Relaxed structures from a DFT study of SiHCH3 adsorbed on Sc/Si-terminated ScSi(010) (axes c < a < b)

They can include metastable forms and reference structures, such as a clean host or a free molecule. Learned potentials proposed many of the starting structures, and made any amorphous part.

A slab (CH4Sc32Si33), relaxed in rev-vdW-DF2 with the first 32 atoms held:
70
Lattice="10.8048 0 0 -0.896 10.7675 0 0 0 25" pbc="T T F"
Sc 0.619 0.673 6
Sc 6.022 0.673 6
Sc 3.096 3.365 6
Sc 8.499 3.365 6
Sc 0.171 6.057 6
Sc 5.574 6.057 6
Sc 2.648 8.749 6
Sc 8.051 8.749 6
Si 3.321 0.673 6.562
Si 8.723 0.673 6.562
Si 0.395 3.365 6.562
Si 5.798 3.365 6.562
Si 2.873 6.057 6.562
Si 8.275 6.057 6.562
Si -0.053 8.749 6.562
Si 5.35 8.749 6.562
Si 4.559 2.019 8.182
Si 9.961 2.019 8.182
Si 1.634 4.711 8.182
Si 7.036 4.711 8.182
Si 4.111 7.403 8.182
Si 9.514 7.403 8.182
Si 1.186 10.095 8.182
Si 6.588 10.095 8.182
Sc 1.858 2.019 8.744
Sc 7.26 2.019 8.744
Sc 4.335 4.711 8.744
Sc 9.738 4.711 8.744
Sc 1.41 7.403 8.744
Sc 6.812 7.403 8.744
Sc 3.887 10.095 8.744
Sc 9.289 10.095 8.744
Sc 4.553 2.028 10.945
Sc 9.959 1.995 10.938
Sc 1.637 4.702 10.93
Sc 7.012 4.705 10.938
Sc 4.129 7.413 10.939
Sc 9.515 7.402 10.938
Sc 6.594 10.092 10.94
Sc 1.185 10.114 10.951
Si 1.848 2.026 11.514
Si 7.258 2.018 11.489
Si 4.327 4.721 11.506
Si 9.701 4.676 11.46
Si 1.438 7.443 11.463
Si 6.821 7.402 11.505
Si 3.886 10.101 11.499
Si 9.297 10.086 11.518
Si 0.183 6.035 12.936
Si 8.492 3.347 13.149
Si 0.618 0.679 13.184
Si 6.023 0.676 13.157
Si 3.094 3.372 13.173
Si 5.578 6.061 13.163
Si 8.059 8.745 13.152
Si 2.663 8.76 13.161
Sc 3.325 0.679 13.586
Sc 8.718 0.669 13.58
Sc 0.379 3.399 13.607
Sc 5.799 3.366 13.584
Sc 8.312 6.044 13.639
Sc 2.864 6.074 13.581
Sc 5.357 8.755 13.578
Sc -0.032 8.699 13.663
Si -0.154 6.444 15.244
H 9.198 5.804 15.493
H 0.495 4.03 16.07
H 1.884 5.151 16.188
C 0.785 5.086 16.268
H 0.545 5.241 17.333

A slab (CH4Sc32Si33), relaxed in rev-vdW-DF2 with the first 32 atoms held:
70
Lattice="10.8048 0 0 -0.896 10.7675 0 0 0 25" pbc="T T F"
Sc 0.619 0.673 6
Sc 6.022 0.673 6
Sc 3.096 3.365 6
Sc 8.499 3.365 6
Sc 0.171 6.057 6
Sc 5.574 6.057 6
Sc 2.648 8.749 6
Sc 8.051 8.749 6
Si 3.321 0.673 6.562
Si 8.723 0.673 6.562
Si 0.395 3.365 6.562
Si 5.798 3.365 6.562
Si 2.873 6.057 6.562
Si 8.275 6.057 6.562
Si -0.053 8.749 6.562
Si 5.35 8.749 6.562
Si 4.559 2.019 8.182
Si 9.961 2.019 8.182
Si 1.634 4.711 8.182
Si 7.036 4.711 8.182
Si 4.111 7.403 8.182
Si 9.514 7.403 8.182
Si 1.186 10.095 8.182
Si 6.588 10.095 8.182
Sc 1.858 2.019 8.744
Sc 7.26 2.019 8.744
Sc 4.335 4.711 8.744
Sc 9.738 4.711 8.744
Sc 1.41 7.403 8.744
Sc 6.812 7.403 8.744
Sc 3.887 10.095 8.744
Sc 9.289 10.095 8.744
Sc 4.582 2.022 10.944
Sc 9.961 2.019 10.941
Sc 1.634 4.729 10.939
Sc 7.037 4.709 10.942
Sc 4.107 7.408 10.941
Sc 9.51 7.391 10.943
Sc 1.198 10.09 10.928
Sc 6.577 10.1 10.95
Si 1.901 2.059 11.448
Si 7.269 2.015 11.522
Si 4.336 4.714 11.496
Si 9.739 4.707 11.501
Si 1.406 7.409 11.51
Si 6.81 7.407 11.497
Si 3.887 10.104 11.514
Si 9.264 10.067 11.464
Si 0.652 0.672 12.936
Si 6.019 0.678 13.189
Si 3.097 3.367 13.157
Si 8.5 3.367 13.161
Si 0.169 6.053 13.164
Si 5.573 6.061 13.158
Si 8.033 8.743 13.151
Si 2.645 8.754 13.159
Sc 3.275 0.678 13.618
Sc 0.394 3.337 13.582
Sc 5.794 3.376 13.585
Sc 2.876 6.055 13.581
Sc 8.273 6.06 13.581
Sc 5.347 8.75 13.587
Sc -0.081 8.781 13.631
Sc 8.792 0.671 13.673
Si 0.235 0.367 15.256
H -0.05 9.667 15.479
H 2.691 0.956 16.053
C 1.636 1.209 16.309
H 1.561 2.308 16.305
H 1.517 0.877 17.354

A slab (CH4Sc32Si33), relaxed in rev-vdW-DF2 with the first 32 atoms held:
70
Lattice="10.8048 0 0 -0.896 10.7675 0 0 0 25" pbc="T T F"
Sc 0.619 0.673 6
Sc 6.022 0.673 6
Sc 3.096 3.365 6
Sc 8.499 3.365 6
Sc 0.171 6.057 6
Sc 5.574 6.057 6
Sc 2.648 8.749 6
Sc 8.051 8.749 6
Si 3.321 0.673 6.562
Si 8.723 0.673 6.562
Si 0.395 3.365 6.562
Si 5.798 3.365 6.562
Si 2.873 6.057 6.562
Si 8.275 6.057 6.562
Si -0.053 8.749 6.562
Si 5.35 8.749 6.562
Si 4.559 2.019 8.182
Si 9.961 2.019 8.182
Si 1.634 4.711 8.182
Si 7.036 4.711 8.182
Si 4.111 7.403 8.182
Si 9.514 7.403 8.182
Si 1.186 10.095 8.182
Si 6.588 10.095 8.182
Sc 1.858 2.019 8.744
Sc 7.26 2.019 8.744
Sc 4.335 4.711 8.744
Sc 9.738 4.711 8.744
Sc 1.41 7.403 8.744
Sc 6.812 7.403 8.744
Sc 3.887 10.095 8.744
Sc 9.289 10.095 8.744
Sc 9.953 2.022 10.931
Sc 1.643 4.729 10.939
Sc 7.046 4.705 10.945
Sc 4.109 7.408 10.94
Sc 9.51 7.378 10.939
Sc 1.185 10.096 10.938
Sc 6.564 10.091 10.938
Sc 4.579 2.02 10.951
Si 7.268 2.01 11.514
Si 1.896 2.051 11.464
Si 4.341 4.71 11.499
Si 9.748 4.703 11.506
Si 1.408 7.412 11.505
Si 6.811 7.4 11.489
Si 3.878 10.102 11.518
Si 9.258 10.056 11.46
Si 0.596 0.683 12.937
Si 8.034 8.741 13.15
Si 6.028 0.672 13.183
Si 3.107 3.38 13.161
Si 8.507 3.363 13.173
Si 0.175 6.062 13.163
Si 5.577 6.059 13.157
Si 2.644 8.756 13.152
Sc 8.757 0.659 13.607
Sc 0.413 3.359 13.581
Sc 5.804 3.37 13.586
Sc 2.878 6.065 13.578
Sc 8.276 6.058 13.584
Sc 5.347 8.743 13.58
Sc -0.068 8.785 13.639
Sc 3.27 0.689 13.663
Si 1.037 0.382 15.244
H -0.378 9.648 15.494
H 9.386 0.822 16.073
H 10.38 2.306 16.179
C 10.412 1.206 16.268
H 10.589 0.988 17.335

A slab (CH4Sc32Si33), relaxed in rev-vdW-DF2 with the first 32 atoms held:
70
Lattice="10.8048 0 0 -0.896 10.7675 0 0 0 25" pbc="T T F"
Sc 0.619 0.673 6
Sc 6.022 0.673 6
Sc 3.096 3.365 6
Sc 8.499 3.365 6
Sc 0.171 6.057 6
Sc 5.574 6.057 6
Sc 2.648 8.749 6
Sc 8.051 8.749 6
Si 3.321 0.673 6.562
Si 8.723 0.673 6.562
Si 0.395 3.365 6.562
Si 5.798 3.365 6.562
Si 2.873 6.057 6.562
Si 8.275 6.057 6.562
Si -0.053 8.749 6.562
Si 5.35 8.749 6.562
Si 4.559 2.019 8.182
Si 9.961 2.019 8.182
Si 1.634 4.711 8.182
Si 7.036 4.711 8.182
Si 4.111 7.403 8.182
Si 9.514 7.403 8.182
Si 1.186 10.095 8.182
Si 6.588 10.095 8.182
Sc 1.858 2.019 8.744
Sc 7.26 2.019 8.744
Sc 4.335 4.711 8.744
Sc 9.738 4.711 8.744
Sc 1.41 7.403 8.744
Sc 6.812 7.403 8.744
Sc 3.887 10.095 8.744
Sc 9.289 10.095 8.744
Sc 4.571 2.014 10.928
Sc 1.633 4.711 10.941
Sc 7.059 4.713 10.944
Sc 4.111 7.421 10.939
Sc 9.515 7.401 10.942
Sc 1.182 10.083 10.943
Sc 6.583 10.1 10.941
Sc 9.95 2.024 10.95
Si 4.378 4.75 11.448
Si 1.833 1.991 11.464
Si 7.26 2.028 11.514
Si 9.746 4.707 11.522
Si 1.411 7.399 11.501
Si 6.813 7.406 11.495
Si 3.883 10.101 11.51
Si 9.287 10.099 11.497
Si 3.129 3.364 12.936
Si 0.601 0.667 13.151
Si 6.018 0.677 13.159
Si 8.496 3.37 13.189
Si 0.173 6.059 13.161
Si 5.574 6.059 13.157
Si 2.646 8.745 13.164
Si 8.05 8.753 13.158
Sc 3.292 0.706 13.632
Sc 8.72 0.674 13.586
Sc 5.752 3.369 13.617
Sc 2.871 6.029 13.583
Sc 8.271 6.068 13.585
Sc 5.353 8.746 13.581
Sc -0.055 8.751 13.581
Sc 0.464 3.362 13.673
Si 2.709 3.06 15.256
H 3.329 1.596 15.478
H 5.165 3.644 16.052
C 4.112 3.901 16.307
H 4.041 5 16.303
H 3.991 3.571 17.353

A slab (CH4Sc32Si33), relaxed in rev-vdW-DF2 with the first 32 atoms held:
70
Lattice="10.8048 0 0 -0.896 10.7675 0 0 0 25" pbc="T T F"
Sc 0.619 0.673 6
Sc 6.022 0.673 6
Sc 3.096 3.365 6
Sc 8.499 3.365 6
Sc 0.171 6.057 6
Sc 5.574 6.057 6
Sc 2.648 8.749 6
Sc 8.051 8.749 6
Si 3.321 0.673 6.562
Si 8.723 0.673 6.562
Si 0.395 3.365 6.562
Si 5.798 3.365 6.562
Si 2.873 6.057 6.562
Si 8.275 6.057 6.562
Si -0.053 8.749 6.562
Si 5.35 8.749 6.562
Si 4.559 2.019 8.182
Si 9.961 2.019 8.182
Si 1.634 4.711 8.182
Si 7.036 4.711 8.182
Si 4.111 7.403 8.182
Si 9.514 7.403 8.182
Si 1.186 10.095 8.182
Si 6.588 10.095 8.182
Sc 1.858 2.019 8.744
Sc 7.26 2.019 8.744
Sc 4.335 4.711 8.744
Sc 9.738 4.711 8.744
Sc 1.41 7.403 8.744
Sc 6.812 7.403 8.744
Sc 3.887 10.095 8.744
Sc 9.289 10.095 8.744
Sc 4.564 1.99 10.943
Sc 9.952 2.028 10.944
Sc 1.606 4.715 10.947
Sc 7.047 4.7 10.918
Sc 4.101 7.412 10.925
Sc 9.541 7.4 10.943
Sc 1.197 10.085 10.945
Sc 6.582 10.12 10.947
Si 4.295 4.665 11.436
Si 6.854 7.444 11.435
Si 1.859 2.018 11.49
Si 7.246 2.027 11.539
Si 9.726 4.724 11.54
Si 1.419 7.391 11.544
Si 3.899 10.085 11.545
Si 9.29 10.094 11.49
Si 5.564 6.063 12.812
Si 3.092 3.353 13.147
Si 8.063 8.754 13.144
Si 0.621 0.671 13.156
Si 6.022 0.681 13.211
Si 8.497 3.367 13.17
Si 0.159 6.057 13.211
Si 2.659 8.739 13.186
Sc 3.314 0.675 13.591
Sc 8.732 0.669 13.59
Sc 0.399 3.356 13.59
Sc -0.055 8.755 13.591
Sc 5.789 3.516 13.681
Sc 3.006 6.04 13.685
Sc 8.115 6.054 13.689
Sc 5.379 8.61 13.693
H 6.632 5.091 15.046
Si 5.404 6.231 15.279
C 5.51 6.021 17.204
H 5.273 4.991 17.512
H 6.512 6.278 17.58
H 4.779 6.699 17.672
